Relaxed structures from a DFT study of gaseous AlH(iPr); name: hydrido(isopropyl)aluminium

They can include metastable forms and fragments. An ion may have rearranged or come apart. Learned potentials proposed many of the starting structures.

The neutral form of AlH(iPr) (1 Al, 3 C and 8 H atoms, doublet), relaxed in ωB97X-D3(BJ):
12
pbc="F F F"
Al -0.662 -2.001 0.184
H -1.66 -2.012 -1.08
C 1.105 0.053 -0.765
C 0.27 -0.274 0.482
C -0.784 0.814 0.73
H 1.579 1.038 -0.674
H 1.904 -0.677 -0.933
H 0.483 0.078 -1.666
H 0.935 -0.331 1.35
H -0.316 1.802 0.825
H -1.497 0.875 -0.1
H -1.357 0.636 1.647

The cation of AlH(iPr) (1 Al, 3 C and 8 H atoms, charge +1, singlet), relaxed in ωB97X-D3(BJ):
12
pbc="F F F"
Al -0.187 -0.033 -1.981
H -0.387 -0.463 -3.465
C -1.225 0.075 0.676
C 0.046 0.431 -0.124
C 1.308 -0.248 0.448
H -1.08 0.379 1.716
H -1.418 -1.001 0.678
H -2.117 0.588 0.309
H 0.187 1.519 -0.105
H 1.224 -1.338 0.44
H 1.428 0.058 1.49
H 2.221 0.034 -0.082

The anion of AlH(iPr) (1 Al, 3 C and 8 H atoms, charge -1, singlet), relaxed in ωB97X-D3(BJ):
12
pbc="F F F"
Al -0.62 -2.146 0.295
H -1.536 -1.701 -1.069
C 1.087 0.043 -0.765
C 0.264 -0.288 0.48
C -0.793 0.792 0.712
H 1.587 1.025 -0.703
H 1.869 -0.706 -0.948
H 0.442 0.059 -1.652
H 0.939 -0.304 1.348
H -0.36 1.802 0.827
H -1.489 0.829 -0.136
H -1.39 0.593 1.611
